Relaxed structures: P63/mmc Zr(0001) on P63/mmc Al5C3N(0001)

1 cell of Zr(0001) on 1 of Al5C3N(0001), with [2-1-10] along [11-20]; the film is strained by +2.7% and +2.7% in the plane and −1.7% along its normal. The learned potential PET-MAD placed the film on the substrate, for up to three pairs of terminations. DFT then relaxed up to 6 Å on each side of the interface, with the rest of the substrate held and the rest of the film rigid, and the same atoms of each slab alone.

The interface (Al10C6N2Zr5), relaxed in r2SCAN+rVV10:
23
Lattice="3.3223 0 0 -1.6611 2.8772 0 0 0 44.8" pbc="T T F"
N -1.659 2.874 6.883
Al 1.663 0.956 7.023
Al 1.663 2.873 8.914
C 1.663 0.955 9.234
Al 1.661 0.959 11.146
C 0 0 12.136
Al 0 1.918 13.127
C 0 1.918 15.043
Al 0 0 15.335
N 0 0 17.325
Al 0 1.918 17.325
Al 0 0 19.315
C 0 1.918 19.607
Al 0.001 1.919 21.523
C 0.001 0.001 22.524
Al 1.663 0.96 23.516
C 1.667 0.959 25.456
Al 0.006 0 25.735
Zr 1.665 0.961 27.907
Zr 0.005 1.922 30.463
Zr 1.664 0.967 32.964
Zr 0.006 1.924 35.542
Zr 1.656 0.969 37.931

The strained slab of P63/mmc Zr(0001) alone (Zr5), relaxed in r2SCAN+rVV10:
5
Lattice="3.3223 0 0 -1.6611 2.8772 0 0 0 23.04" pbc="T T F"
Zr 1.66 0.989 6.574
Zr 0.01 1.943 8.946
Zr 1.679 0.969 11.521
Zr 0.021 1.926 14.099
Zr 1.672 0.971 16.488

The interface (Al10C6N2Zr5), relaxed in r2SCAN+rVV10:
23
Lattice="3.3223 0 0 -1.6611 2.8772 0 0 0 44.8" pbc="T T F"
Al 1.66 2.876 6.864
C -0.001 1.917 7.107
Al 0.003 1.916 9.049
C -1.66 2.875 10.056
Al 1.661 0.958 11.04
C 1.661 0.959 12.954
Al 0 0 13.246
N 0 0 15.236
Al 1.661 0.959 15.236
Al 0 0 17.227
C 1.661 0.959 17.519
Al 1.661 0.959 19.434
C 0 0 20.426
Al 0.001 1.918 21.421
C 0.004 1.919 23.338
Al 0.004 0.001 23.636
N 0.005 0.001 25.628
Al 0.005 1.919 25.593
Zr 0.008 0.001 27.923
Zr 1.673 0.961 30.545
Zr 0.012 0.006 33.029
Zr 1.676 0.963 35.606
Zr 0.004 0.008 37.996
